Relaxed structures from a DFT study of Ti at the coincidence interface of Mo(110) with N-terminated wurtzite AlN(000-1)

They can include metastable forms and reference structures, such as a clean host or a free molecule. Learned potentials proposed many of the starting structures, and made any amorphous part.

A periodic cell (Al40Mo71N40Ti), relaxed in r2SCAN with the first 32 atoms held:
152
Lattice="-2.7286 7.7175 0 -10.9142 0 0 -1.0442 -0.6612 23.7837" pbc="T T T"
N -10.884 4.419 20.343
N -5.427 4.419 20.343
N -8.123 -0.19 20.369
N -2.667 -0.19 20.369
N -10.875 1.337 20.422
N -5.418 1.337 20.422
N -8.164 2.907 20.392
N -2.707 2.907 20.392
N -13.583 5.993 20.377
N -8.126 5.993 20.377
Al -9.059 1.349 21.027
Al -3.602 1.349 21.027
Al -11.819 2.879 21.017
Al -6.362 2.879 21.017
Al -9.093 4.477 21.002
Al -3.636 4.477 21.002
Al -11.752 5.965 21.004
Al -6.295 5.965 21.004
Al -11.789 -0.212 21.061
Al -6.333 -0.212 21.061
Mo -10.664 1.088 23.52
Mo -5.207 1.088 23.52
Mo -7.94 1.014 23.633
Mo -2.483 1.014 23.633
Mo -8.805 3.602 23.628
Mo -3.348 3.602 23.628
Mo -9.786 6.134 23.608
Mo -4.329 6.134 23.608
Mo -11.526 3.683 23.651
Mo -6.069 3.683 23.651
Mo -12.526 6.201 23.652
Mo -7.07 6.201 23.652
Mo -10.523 0.441 2.02
Mo -7.806 0.432 1.998
Mo -5.066 0.44 2.019
Mo -2.349 0.435 1.997
Mo -11.414 2.995 2.007
Mo -8.704 2.988 2.014
Mo -5.959 2.994 2.009
Mo -3.248 2.989 2.014
Mo -12.349 5.567 2.027
Mo -9.602 5.585 2.036
Mo -6.889 5.568 2.031
Mo -4.146 5.585 2.037
Mo -9.605 1.714 4.236
Mo -4.149 1.712 4.24
Mo -7.793 4.291 4.249
Mo -2.331 4.29 4.243
Mo -8.704 6.868 4.245
Mo -3.247 6.867 4.241
Mo -6.881 1.718 4.251
Mo -1.428 1.718 4.252
Mo -10.517 4.284 4.25
Mo -5.055 4.284 4.256
Mo -11.428 6.864 4.252
Mo -5.975 6.864 4.251
Mo -10.516 0.435 6.482
Mo -7.791 0.437 6.475
Mo -5.058 0.435 6.49
Mo -2.326 0.432 6.478
Mo -11.427 3.011 6.454
Mo -8.695 3.011 6.488
Mo -5.974 3.006 6.454
Mo -3.24 3.002 6.493
Mo -12.332 5.574 6.47
Mo -9.606 5.587 6.489
Mo -6.872 5.575 6.468
Mo -4.153 5.575 6.481
Mo -9.636 1.728 8.684
Mo -6.891 1.706 8.739
Mo -4.178 1.724 8.693
Mo -1.442 1.715 8.726
Mo -10.509 4.305 8.698
Mo -7.787 4.284 8.676
Mo -5.047 4.307 8.685
Mo -2.323 4.29 8.685
Mo -11.398 6.879 8.726
Mo -8.676 6.85 8.705
Mo -5.95 6.882 8.735
Mo -3.213 6.855 8.7
Mo -10.535 0.404 10.867
Mo -7.767 0.481 10.861
Mo -2.264 0.477 10.859
Mo -11.522 3.012 10.901
Mo -8.831 3 10.9
Mo -6.075 3.028 10.894
Mo -3.398 2.99 10.888
Mo -9.514 5.523 10.891
Mo -4.062 5.514 10.899
Mo -12.195 5.612 10.887
Mo -6.731 5.586 10.874
Ti -5.045 0.389 11.021
N -3.617 1.331 12.725
N -6.364 -0.169 12.782
N -0.919 -0.178 12.815
N -9.036 1.344 12.771
N -9.09 4.407 12.878
N -3.632 4.411 12.874
N -11.785 2.894 13.024
N -6.323 2.897 13.028
N -11.835 5.951 13.012
N -6.388 5.956 13.002
Al -8.17 -0.218 13.493
Al -2.721 -0.218 13.489
Al -10.874 1.356 13.485
Al -5.434 1.368 13.522
Al -8.118 2.89 13.535
Al -2.666 2.885 13.517
Al -10.885 4.426 13.524
Al -5.428 4.433 13.521
Al -13.633 5.97 13.483
Al -8.181 5.965 13.48
N -8.144 -0.182 15.38
N -2.693 -0.179 15.375
N -10.858 1.331 15.377
N -5.404 1.331 15.393
N -8.157 2.888 15.41
N -2.705 2.882 15.396
N -10.871 4.434 15.424
N -5.413 4.438 15.422
N -13.63 5.982 15.381
N -8.175 5.984 15.379
Al -6.345 -0.198 16.002
Al -0.886 -0.194 15.991
Al -9.071 1.345 16.012
Al -3.612 1.346 16.017
Al -11.793 2.881 15.982
Al -6.337 2.888 15.993
Al -9.075 4.44 16.007
Al -3.616 4.438 16.003
Al -11.808 5.981 15.972
Al -6.353 5.984 15.972
N -11.803 -0.19 17.877
N -6.345 -0.19 17.883
N -9.082 1.35 17.898
N -3.624 1.351 17.9
N -11.81 2.875 17.881
N -6.352 2.877 17.887
N -9.07 4.442 17.89
N -3.612 4.441 17.887
N -11.806 5.988 17.866
N -6.348 5.988 17.866
Al -8.148 -0.195 18.487
Al -2.689 -0.195 18.486
Al -10.886 1.341 18.508
Al -5.428 1.342 18.511
Al -8.16 2.898 18.497
Al -2.702 2.898 18.497
Al -10.89 4.432 18.462
Al -5.431 4.434 18.463
Al -13.604 5.988 18.486
Al -8.147 5.988 18.489

A periodic cell (Al40Mo71N40Ti), relaxed in r2SCAN with the first 32 atoms held:
152
Lattice="-2.7286 7.7175 0 -10.9142 0 0 -1.0442 -0.6612 23.7837" pbc="T T T"
N -10.884 4.419 20.343
N -5.427 4.419 20.343
N -8.123 -0.19 20.369
N -2.667 -0.19 20.369
N -10.875 1.337 20.422
N -5.418 1.337 20.422
N -8.164 2.907 20.392
N -2.707 2.907 20.392
N -13.583 5.993 20.377
N -8.126 5.993 20.377
Al -9.059 1.349 21.027
Al -3.602 1.349 21.027
Al -11.819 2.879 21.017
Al -6.362 2.879 21.017
Al -9.093 4.477 21.002
Al -3.636 4.477 21.002
Al -11.752 5.965 21.004
Al -6.295 5.965 21.004
Al -11.789 -0.212 21.061
Al -6.333 -0.212 21.061
Mo -10.664 1.088 23.52
Mo -5.207 1.088 23.52
Mo -7.94 1.014 23.633
Mo -2.483 1.014 23.633
Mo -8.805 3.602 23.628
Mo -3.348 3.602 23.628
Mo -9.786 6.134 23.608
Mo -4.329 6.134 23.608
Mo -11.526 3.683 23.651
Mo -6.069 3.683 23.651
Mo -12.526 6.201 23.652
Mo -7.07 6.201 23.652
Mo -10.526 0.444 2.018
Mo -7.808 0.439 1.997
Mo -5.068 0.443 2.015
Mo -2.352 0.439 1.999
Mo -11.419 2.999 2.007
Mo -8.71 2.992 2.015
Mo -5.96 2.998 2.006
Mo -3.25 2.993 2.018
Mo -12.35 5.573 2.03
Mo -9.606 5.588 2.039
Mo -6.892 5.571 2.03
Mo -4.148 5.588 2.038
Mo -9.612 1.723 4.234
Mo -6.889 1.722 4.246
Mo -4.157 1.724 4.242
Mo -7.792 4.296 4.247
Mo -2.34 4.296 4.247
Mo -8.71 6.875 4.238
Mo -5.98 6.872 4.249
Mo -3.253 6.873 4.246
Mo -1.428 1.724 4.253
Mo -10.522 4.293 4.256
Mo -5.064 4.294 4.256
Mo -11.442 6.87 4.254
Mo -10.529 0.441 6.493
Mo -7.794 0.445 6.473
Mo -5.067 0.447 6.486
Mo -2.342 0.446 6.475
Mo -11.442 3.017 6.461
Mo -8.702 3.014 6.487
Mo -5.973 3.025 6.464
Mo -3.241 3.016 6.481
Mo -12.341 5.582 6.475
Mo -9.619 5.586 6.476
Mo -6.889 5.588 6.464
Mo -4.161 5.589 6.485
Mo -9.637 1.739 8.681
Mo -6.916 1.722 8.73
Mo -4.185 1.741 8.687
Mo -1.461 1.738 8.72
Mo -10.511 4.316 8.692
Mo -7.791 4.296 8.679
Mo -5.065 4.311 8.678
Mo -2.361 4.316 8.722
Mo -11.407 6.886 8.727
Mo -8.687 6.867 8.693
Mo -5.938 6.885 8.738
Mo -3.23 6.877 8.711
Mo -10.575 0.419 10.853
Mo -5.126 0.402 10.871
Mo -7.746 0.482 10.864
Mo -2.317 0.522 10.861
Mo -11.52 3.017 10.912
Mo -8.852 2.999 10.894
Mo -6.056 3.028 10.894
Mo -3.377 2.993 10.905
Mo -9.529 5.513 10.89
Mo -12.178 5.612 10.883
Mo -6.776 5.622 10.869
Ti -4.095 5.598 11.077
N -6.36 -0.184 12.819
N -0.917 -0.235 12.751
N -9.029 1.329 12.759
N -3.574 1.335 12.778
N -9.075 4.401 12.876
N -3.623 4.406 12.862
N -11.773 2.882 13.031
N -6.314 2.888 13.024
N -11.823 5.941 13.022
N -6.348 5.931 12.989
Al -8.161 -0.228 13.499
Al -2.715 -0.228 13.491
Al -10.867 1.333 13.465
Al -5.409 1.351 13.489
Al -8.107 2.878 13.526
Al -2.654 2.882 13.532
Al -10.868 4.418 13.526
Al -5.419 4.409 13.541
Al -13.606 5.949 13.508
Al -8.158 5.958 13.474
N -8.136 -0.192 15.385
N -2.677 -0.192 15.375
N -10.853 1.312 15.362
N -5.391 1.324 15.381
N -8.149 2.876 15.404
N -2.692 2.879 15.407
N -10.857 4.424 15.426
N -5.402 4.425 15.431
N -13.622 5.971 15.39
N -8.157 5.974 15.374
Al -6.331 -0.203 15.992
Al -0.878 -0.204 15.998
Al -9.064 1.335 16.007
Al -3.604 1.337 16.01
Al -11.781 2.869 15.981
Al -6.328 2.87 15.99
Al -9.061 4.431 16.004
Al -3.607 4.427 16.015
Al -11.794 5.971 15.976
Al -6.341 5.973 15.976
N -11.796 -0.195 17.88
N -6.338 -0.196 17.878
N -9.078 1.345 17.895
N -3.618 1.344 17.897
N -11.802 2.868 17.88
N -6.347 2.87 17.886
N -9.063 4.437 17.888
N -3.607 4.436 17.895
N -11.8 5.981 17.868
N -6.342 5.983 17.868
Al -8.141 -0.199 18.485
Al -2.685 -0.199 18.487
Al -10.88 1.336 18.51
Al -5.423 1.336 18.509
Al -8.156 2.893 18.496
Al -2.696 2.891 18.497
Al -10.883 4.426 18.461
Al -5.428 4.427 18.464
Al -13.598 5.983 18.489
Al -8.142 5.984 18.488

A periodic cell (Al40Mo71N40Ti), relaxed in r2SCAN with the first 32 atoms held:
152
Lattice="-2.7286 7.7175 0 -10.9142 0 0 -1.0442 -0.6612 23.7837" pbc="T T T"
N -10.884 4.419 20.343
N -5.427 4.419 20.343
N -8.123 -0.19 20.369
N -2.667 -0.19 20.369
N -10.875 1.337 20.422
N -5.418 1.337 20.422
N -8.164 2.907 20.392
N -2.707 2.907 20.392
N -13.583 5.993 20.377
N -8.126 5.993 20.377
Al -9.059 1.349 21.027
Al -3.602 1.349 21.027
Al -11.819 2.879 21.017
Al -6.362 2.879 21.017
Al -9.093 4.477 21.002
Al -3.636 4.477 21.002
Al -11.752 5.965 21.004
Al -6.295 5.965 21.004
Al -11.789 -0.212 21.061
Al -6.333 -0.212 21.061
Mo -10.664 1.088 23.52
Mo -5.207 1.088 23.52
Mo -7.94 1.014 23.633
Mo -2.483 1.014 23.633
Mo -8.805 3.602 23.628
Mo -3.348 3.602 23.628
Mo -9.786 6.134 23.608
Mo -4.329 6.134 23.608
Mo -11.526 3.683 23.651
Mo -6.069 3.683 23.651
Mo -12.526 6.201 23.652
Mo -7.07 6.201 23.652
Mo -10.528 0.438 2.017
Mo -7.81 0.428 1.996
Mo -5.07 0.437 2.018
Mo -2.352 0.429 1.999
Mo -11.419 2.991 2.009
Mo -8.708 2.985 2.017
Mo -5.961 2.989 2.008
Mo -3.251 2.985 2.016
Mo -12.351 5.564 2.028
Mo -9.605 5.581 2.036
Mo -6.892 5.563 2.028
Mo -4.149 5.58 2.039
Mo -9.611 1.707 4.236
Mo -4.153 1.708 4.242
Mo -7.796 4.283 4.245
Mo -2.339 4.282 4.248
Mo -11.437 6.859 4.246
Mo -8.709 6.859 4.238
Mo -3.251 6.858 4.246
Mo -6.884 1.713 4.254
Mo -1.431 1.712 4.252
Mo -10.524 4.28 4.255
Mo -5.063 4.28 4.255
Mo -5.982 6.86 4.252
Mo -10.524 0.423 6.484
Mo -7.794 0.425 6.474
Mo -5.062 0.432 6.493
Mo -2.334 0.422 6.476
Mo -11.435 2.996 6.455
Mo -8.705 2.999 6.482
Mo -5.979 3 6.456
Mo -3.246 2.998 6.491
Mo -12.346 5.56 6.479
Mo -9.621 5.573 6.478
Mo -6.881 5.567 6.471
Mo -4.165 5.571 6.478
Mo -9.636 1.713 8.679
Mo -6.91 1.704 8.717
Mo -4.184 1.709 8.701
Mo -1.467 1.709 8.733
Mo -10.52 4.299 8.689
Mo -7.798 4.279 8.671
Mo -5.046 4.286 8.716
Mo -2.337 4.283 8.689
Mo -8.689 6.841 8.7
Mo -3.231 6.842 8.706
Mo -11.41 6.874 8.731
Mo -5.955 6.863 8.721
Mo -10.565 0.418 10.884
Mo -5.11 0.395 10.877
Mo -2.283 0.443 10.867
Mo -7.746 0.468 10.862
Mo -11.513 2.98 10.893
Mo -8.836 2.994 10.873
Mo -6.103 3.012 10.898
Mo -9.544 5.501 10.889
Mo -4.124 5.537 10.922
Mo -12.21 5.603 10.874
Mo -6.758 5.587 10.88
Ti -3.407 2.974 11.007
N -3.573 1.354 12.741
N -6.37 -0.175 12.817
N -0.917 -0.182 12.821
N -9.043 1.336 12.759
N -9.089 4.409 12.876
N -3.61 4.391 12.856
N -11.8 2.897 13.013
N -6.322 2.899 13.026
N -11.835 5.951 13.004
N -6.37 5.954 13.003
Al -8.174 -0.219 13.498
Al -2.72 -0.209 13.5
Al -10.879 1.359 13.485
Al -5.417 1.361 13.482
Al -8.118 2.888 13.521
Al -10.886 4.427 13.518
Al -5.417 4.428 13.516
Al -13.631 5.964 13.482
Al -8.175 5.969 13.478
Al -2.658 2.886 13.569
N -8.144 -0.183 15.382
N -2.689 -0.179 15.383
N -10.856 1.335 15.376
N -5.395 1.332 15.375
N -8.155 2.885 15.4
N -2.699 2.885 15.426
N -10.868 4.432 15.42
N -5.405 4.436 15.418
N -13.628 5.98 15.381
N -8.168 5.981 15.378
Al -6.338 -0.195 15.991
Al -0.882 -0.193 15.992
Al -9.067 1.346 16.01
Al -3.615 1.342 16.022
Al -11.784 2.882 15.995
Al -6.331 2.883 15.981
Al -9.07 4.438 16.002
Al -3.615 4.443 16.014
Al -11.805 5.98 15.973
Al -6.348 5.98 15.971
N -11.799 -0.19 17.878
N -6.342 -0.19 17.877
N -3.624 1.349 17.904
N -9.08 1.35 17.897
N -11.806 2.875 17.888
N -6.35 2.876 17.88
N -9.068 4.442 17.887
N -3.611 4.442 17.894
N -11.803 5.986 17.867
N -6.346 5.986 17.865
Al -8.144 -0.195 18.484
Al -2.687 -0.196 18.486
Al -10.882 1.34 18.51
Al -5.428 1.341 18.51
Al -8.158 2.898 18.495
Al -2.701 2.898 18.498
Al -10.886 4.433 18.463
Al -5.431 4.432 18.463
Al -13.602 5.989 18.488
Al -8.145 5.988 18.486

A periodic cell (Al40Mo71N40Ti), relaxed in r2SCAN with the first 32 atoms held:
152
Lattice="-2.7286 7.7175 0 -10.9142 0 0 -1.0442 -0.6612 23.7837" pbc="T T T"
N -10.884 4.419 20.343
N -5.427 4.419 20.343
N -8.123 -0.19 20.369
N -2.667 -0.19 20.369
N -10.875 1.337 20.422
N -5.418 1.337 20.422
N -8.164 2.907 20.392
N -2.707 2.907 20.392
N -13.583 5.993 20.377
N -8.126 5.993 20.377
Al -9.059 1.349 21.027
Al -3.602 1.349 21.027
Al -11.819 2.879 21.017
Al -6.362 2.879 21.017
Al -9.093 4.477 21.002
Al -3.636 4.477 21.002
Al -11.752 5.965 21.004
Al -6.295 5.965 21.004
Al -11.789 -0.212 21.061
Al -6.333 -0.212 21.061
Mo -10.664 1.088 23.52
Mo -5.207 1.088 23.52
Mo -7.94 1.014 23.633
Mo -2.483 1.014 23.633
Mo -8.805 3.602 23.628
Mo -3.348 3.602 23.628
Mo -9.786 6.134 23.608
Mo -4.329 6.134 23.608
Mo -11.526 3.683 23.651
Mo -6.069 3.683 23.651
Mo -12.526 6.201 23.652
Mo -7.07 6.201 23.652
Mo -10.527 0.437 2.015
Mo -7.807 0.431 1.996
Mo -5.068 0.438 2.021
Mo -2.352 0.432 1.995
Mo -11.416 2.991 2.009
Mo -8.706 2.986 2.016
Mo -5.96 2.992 2.008
Mo -3.249 2.988 2.017
Mo -12.348 5.566 2.027
Mo -9.602 5.58 2.034
Mo -6.892 5.566 2.032
Mo -4.147 5.581 2.036
Mo -9.603 1.71 4.24
Mo -4.151 1.709 4.238
Mo -1.426 1.713 4.25
Mo -7.793 4.285 4.246
Mo -2.339 4.283 4.246
Mo -11.434 6.858 4.246
Mo -8.71 6.866 4.247
Mo -3.249 6.863 4.24
Mo -6.884 1.716 4.253
Mo -10.519 4.283 4.252
Mo -5.062 4.281 4.256
Mo -5.975 6.857 4.25
Mo -10.519 0.427 6.484
Mo -7.786 0.435 6.487
Mo -5.059 0.425 6.478
Mo -2.335 0.426 6.479
Mo -11.43 3 6.45
Mo -8.706 3.006 6.483
Mo -5.975 3 6.456
Mo -3.238 3 6.48
Mo -12.336 5.573 6.469
Mo -9.613 5.573 6.485
Mo -6.883 5.569 6.469
Mo -4.163 5.568 6.482
Mo -9.637 1.719 8.686
Mo -6.914 1.7 8.714
Mo -4.189 1.727 8.704
Mo -1.45 1.708 8.717
Mo -10.515 4.3 8.693
Mo -7.776 4.274 8.711
Mo -5.054 4.303 8.697
Mo -2.327 4.281 8.671
Mo -8.683 6.844 8.7
Mo -11.407 6.868 8.727
Mo -5.951 6.876 8.725
Mo -3.222 6.851 8.704
Mo -10.578 0.394 10.875
Mo -5.114 0.398 10.889
Mo -7.728 0.472 10.851
Mo -2.278 0.471 10.863
Mo -11.541 3.003 10.895
Mo -8.864 2.982 10.903
Mo -3.343 2.972 10.892
Mo -9.553 5.499 10.904
Mo -4.104 5.473 10.872
Mo -12.2 5.601 10.872
Mo -6.751 5.644 10.88
Ti -6.087 3.002 11.029
N -3.58 1.345 12.747
N -6.373 -0.174 12.824
N -0.914 -0.166 12.82
N -9.034 1.348 12.759
N -9.089 4.412 12.876
N -3.64 4.411 12.875
N -11.782 2.902 13.024
N -6.317 2.907 13.025
N -11.838 5.957 13.003
N -6.383 5.959 13.014
Al -8.177 -0.212 13.496
Al -2.715 -0.212 13.498
Al -10.873 1.365 13.486
Al -5.413 1.358 13.494
Al -8.117 2.894 13.53
Al -2.661 2.897 13.529
Al -10.886 4.434 13.524
Al -5.424 4.447 13.543
Al -13.638 5.974 13.474
Al -8.179 5.972 13.489
N -8.147 -0.178 15.383
N -2.689 -0.177 15.383
N -10.855 1.337 15.379
N -5.398 1.335 15.381
N -8.156 2.89 15.406
N -2.7 2.889 15.405
N -10.869 4.439 15.424
N -5.412 4.44 15.433
N -13.629 5.985 15.377
N -8.172 5.985 15.386
Al -6.342 -0.191 15.995
Al -0.882 -0.191 15.991
Al -9.07 1.349 16.013
Al -3.611 1.35 16.015
Al -11.79 2.885 15.986
Al -6.334 2.885 15.989
Al -9.073 4.442 16.008
Al -3.612 4.443 16.008
Al -11.808 5.985 15.972
Al -6.351 5.987 15.978
N -11.8 -0.188 17.878
N -6.344 -0.187 17.88
N -9.081 1.353 17.899
N -3.623 1.353 17.901
N -11.808 2.877 17.884
N -6.351 2.877 17.885
N -9.069 4.443 17.891
N -3.611 4.444 17.891
N -11.805 5.989 17.867
N -6.348 5.99 17.87
Al -8.146 -0.193 18.485
Al -2.688 -0.192 18.486
Al -10.884 1.343 18.508
Al -5.427 1.343 18.51
Al -8.159 2.899 18.497
Al -2.701 2.9 18.497
Al -10.888 4.434 18.462
Al -5.431 4.434 18.462
Al -13.603 5.991 18.487
Al -8.146 5.99 18.488

A periodic cell (Al40Mo71N40Ti), relaxed in r2SCAN with the first 32 atoms held:
152
Lattice="-2.7286 7.7175 0 -10.9142 0 0 -1.0442 -0.6612 23.7837" pbc="T T T"
N -10.884 4.419 20.343
N -5.427 4.419 20.343
N -8.123 -0.19 20.369
N -2.667 -0.19 20.369
N -10.875 1.337 20.422
N -5.418 1.337 20.422
N -8.164 2.907 20.392
N -2.707 2.907 20.392
N -13.583 5.993 20.377
N -8.126 5.993 20.377
Al -9.059 1.349 21.027
Al -3.602 1.349 21.027
Al -11.819 2.879 21.017
Al -6.362 2.879 21.017
Al -9.093 4.477 21.002
Al -3.636 4.477 21.002
Al -11.752 5.965 21.004
Al -6.295 5.965 21.004
Al -11.789 -0.212 21.061
Al -6.333 -0.212 21.061
Mo -10.664 1.088 23.52
Mo -5.207 1.088 23.52
Mo -7.94 1.014 23.633
Mo -2.483 1.014 23.633
Mo -8.805 3.602 23.628
Mo -3.348 3.602 23.628
Mo -9.786 6.134 23.608
Mo -4.329 6.134 23.608
Mo -11.526 3.683 23.651
Mo -6.069 3.683 23.651
Mo -12.526 6.201 23.652
Mo -7.07 6.201 23.652
Mo -10.53 0.435 2.016
Mo -7.813 0.427 1.996
Mo -5.075 0.434 2.021
Mo -2.357 0.426 1.996
Mo -11.424 2.986 2.007
Mo -8.713 2.984 2.015
Mo -5.966 2.986 2.01
Mo -3.257 2.985 2.013
Mo -12.355 5.562 2.031
Mo -9.611 5.576 2.039
Mo -6.897 5.561 2.03
Mo -4.154 5.579 2.038
Mo -9.617 1.704 4.234
Mo -4.158 1.7 4.243
Mo -1.438 1.712 4.246
Mo -7.802 4.281 4.248
Mo -2.346 4.278 4.242
Mo -11.446 6.856 4.248
Mo -8.717 6.857 4.244
Mo -3.265 6.858 4.247
Mo -6.898 1.712 4.252
Mo -10.526 4.278 4.256
Mo -5.071 4.276 4.256
Mo -5.988 6.855 4.253
Mo -10.538 0.425 6.483
Mo -7.804 0.422 6.479
Mo -5.083 0.424 6.481
Mo -2.354 0.41 6.49
Mo -11.448 2.989 6.451
Mo -8.71 3 6.491
Mo -5.985 2.992 6.455
Mo -3.259 2.992 6.492
Mo -12.354 5.562 6.466
Mo -9.632 5.565 6.478
Mo -6.896 5.561 6.476
Mo -4.168 5.561 6.476
Mo -9.657 1.707 8.689
Mo -6.926 1.692 8.716
Mo -4.193 1.71 8.683
Mo -1.471 1.701 8.727
Mo -10.536 4.292 8.69
Mo -7.805 4.265 8.695
Mo -5.086 4.298 8.721
Mo -2.347 4.273 8.677
Mo -8.688 6.828 8.722
Mo -3.245 6.837 8.698
Mo -11.432 6.864 8.716
Mo -5.964 6.871 8.732
Mo -10.6 0.385 10.869
Mo -5.161 0.391 10.888
Mo -7.77 0.453 10.86
Mo -2.307 0.463 10.853
Mo -11.55 2.994 10.898
Mo -8.842 2.978 10.877
Mo -6.06 2.95 10.899
Mo -3.387 2.981 10.901
Mo -9.596 5.498 10.886
Mo -4.091 5.477 10.905
Mo -12.233 5.596 10.864
Ti -6.801 5.544 11.012
N -6.363 -0.16 12.837
N -0.905 -0.172 12.819
N -9.026 1.346 12.761
N -3.567 1.347 12.76
N -9.052 4.429 12.855
N -3.61 4.412 12.886
N -11.76 2.902 13.026
N -6.307 2.906 13.027
N -11.817 5.957 12.999
N -6.364 5.963 12.977
Al -8.166 -0.208 13.505
Al -2.701 -0.206 13.501
Al -10.857 1.362 13.484
Al -5.401 1.37 13.494
Al -8.1 2.893 13.519
Al -2.639 2.894 13.53
Al -10.861 4.436 13.514
Al -5.403 4.432 13.525
Al -13.615 5.974 13.481
Al -8.175 5.994 13.499
N -8.135 -0.177 15.387
N -2.678 -0.177 15.384
N -10.844 1.336 15.378
N -5.386 1.341 15.384
N -8.146 2.893 15.399
N -2.686 2.891 15.406
N -10.851 4.441 15.417
N -5.401 4.445 15.422
N -13.615 5.987 15.381
N -8.155 5.989 15.386
Al -6.33 -0.185 15.997
Al -0.871 -0.189 15.993
Al -9.059 1.353 16.012
Al -3.6 1.353 16.016
Al -11.776 2.888 15.983
Al -6.324 2.89 15.985
Al -9.06 4.443 16.007
Al -3.602 4.445 16.005
Al -11.794 5.984 15.974
Al -6.336 5.988 15.98
N -11.794 -0.187 17.879
N -6.336 -0.187 17.881
N -9.074 1.354 17.898
N -3.616 1.354 17.9
N -11.8 2.879 17.882
N -6.345 2.88 17.883
N -9.062 4.445 17.889
N -3.606 4.445 17.889
N -11.798 5.989 17.867
N -6.34 5.99 17.87
Al -8.14 -0.192 18.485
Al -2.682 -0.191 18.487
Al -10.878 1.345 18.509
Al -5.421 1.345 18.509
Al -8.153 2.901 18.497
Al -2.694 2.901 18.496
Al -10.882 4.435 18.463
Al -5.425 4.435 18.463
Al -13.597 5.991 18.487
Al -8.14 5.991 18.489

A periodic cell (Al40Mo71N40Ti), relaxed in r2SCAN with the first 32 atoms held:
152
Lattice="-2.7286 7.7175 0 -10.9142 0 0 -1.0442 -0.6612 23.7837" pbc="T T T"
N -10.884 4.419 20.343
N -5.427 4.419 20.343
N -8.123 -0.19 20.369
N -2.667 -0.19 20.369
N -10.875 1.337 20.422
N -5.418 1.337 20.422
N -8.164 2.907 20.392
N -2.707 2.907 20.392
N -13.583 5.993 20.377
N -8.126 5.993 20.377
Al -9.059 1.349 21.027
Al -3.602 1.349 21.027
Al -11.819 2.879 21.017
Al -6.362 2.879 21.017
Al -9.093 4.477 21.002
Al -3.636 4.477 21.002
Al -11.752 5.965 21.004
Al -6.295 5.965 21.004
Al -11.789 -0.212 21.061
Al -6.333 -0.212 21.061
Mo -10.664 1.088 23.52
Mo -5.207 1.088 23.52
Mo -7.94 1.014 23.633
Mo -2.483 1.014 23.633
Mo -8.805 3.602 23.628
Mo -3.348 3.602 23.628
Mo -9.786 6.134 23.608
Mo -4.329 6.134 23.608
Mo -11.526 3.683 23.651
Mo -6.069 3.683 23.651
Mo -12.526 6.201 23.652
Mo -7.07 6.201 23.652
Mo -10.524 0.442 2.019
Mo -7.808 0.433 1.998
Mo -5.069 0.438 2.019
Mo -2.351 0.432 1.998
Mo -11.417 2.993 2.007
Mo -8.705 2.991 2.015
Mo -5.96 2.991 2.006
Mo -3.25 2.988 2.017
Mo -12.349 5.569 2.027
Mo -9.605 5.583 2.037
Mo -6.892 5.567 2.028
Mo -4.146 5.583 2.038
Mo -9.612 1.712 4.241
Mo -6.885 1.718 4.249
Mo -4.15 1.712 4.236
Mo -10.519 4.287 4.25
Mo -7.793 4.285 4.242
Mo -2.333 4.286 4.249
Mo -11.434 6.863 4.248
Mo -8.703 6.866 4.246
Mo -3.25 6.866 4.242
Mo -1.428 1.717 4.253
Mo -5.064 4.288 4.257
Mo -5.977 6.863 4.252
Mo -10.516 0.431 6.481
Mo -7.79 0.434 6.476
Mo -5.066 0.436 6.481
Mo -2.335 0.431 6.478
Mo -11.439 2.998 6.468
Mo -8.702 3.01 6.485
Mo -5.974 3.007 6.455
Mo -3.249 3.007 6.482
Mo -12.336 5.572 6.471
Mo -9.613 5.573 6.479
Mo -6.873 5.582 6.482
Mo -4.151 5.577 6.48
Mo -9.636 1.72 8.693
Mo -6.906 1.71 8.719
Mo -4.166 1.718 8.699
Mo -1.445 1.724 8.707
Mo -10.512 4.312 8.699
Mo -7.789 4.28 8.682
Mo -5.052 4.302 8.694
Mo -2.333 4.292 8.685
Mo -11.401 6.881 8.719
Mo -8.68 6.858 8.708
Mo -5.949 6.865 8.718
Mo -3.237 6.86 8.717
Mo -10.509 0.397 10.892
Mo -5.116 0.417 10.888
Mo -7.748 0.477 10.858
Ti -2.273 0.504 10.946
Mo -11.545 3.011 10.891
Mo -8.816 3.002 10.888
Mo -6.087 3.005 10.91
Mo -3.376 3.026 10.891
Mo -9.547 5.502 10.888
Mo -4.064 5.501 10.902
Mo -12.19 5.617 10.893
Mo -6.744 5.593 10.861
N -3.567 1.327 12.732
N -6.367 -0.168 12.821
N -0.933 -0.183 12.784
N -9.038 1.336 12.76
N -9.08 4.414 12.874
N -3.625 4.408 12.887
N -11.774 2.894 13.025
N -6.318 2.905 13.033
N -11.832 5.952 13.016
N -6.362 5.972 12.986
Al -8.168 -0.218 13.5
Al -2.713 -0.213 13.528
Al -10.874 1.354 13.48
Al -5.409 1.366 13.484
Al -8.115 2.89 13.526
Al -2.653 2.889 13.525
Al -10.876 4.427 13.523
Al -5.42 4.439 13.523
Al -13.631 5.972 13.482
Al -8.168 5.977 13.473
N -8.14 -0.182 15.385
N -2.684 -0.18 15.396
N -10.855 1.327 15.373
N -5.391 1.335 15.377
N -8.154 2.885 15.403
N -2.697 2.884 15.402
N -10.864 4.434 15.424
N -5.41 4.441 15.423
N -13.626 5.985 15.381
N -8.163 5.983 15.375
Al -6.335 -0.193 15.99
Al -0.876 -0.194 16.001
Al -9.067 1.346 16.011
Al -3.61 1.351 16.02
Al -11.786 2.881 15.983
Al -6.33 2.884 15.983
Al -9.067 4.44 16.003
Al -3.612 4.44 16.003
Al -11.802 5.981 15.972
Al -6.348 5.98 15.982
N -11.798 -0.189 17.883
N -6.34 -0.189 17.877
N -9.079 1.351 17.897
N -3.622 1.352 17.902
N -11.806 2.875 17.882
N -6.349 2.876 17.882
N -9.066 4.443 17.888
N -3.609 4.442 17.888
N -11.802 5.987 17.867
N -6.346 5.987 17.871
Al -8.144 -0.194 18.484
Al -2.687 -0.194 18.488
Al -10.882 1.342 18.51
Al -5.426 1.342 18.51
Al -8.157 2.898 18.495
Al -2.699 2.899 18.497
Al -10.886 4.432 18.461
Al -5.429 4.432 18.463
Al -13.6 5.988 18.488
Al -8.145 5.989 18.488
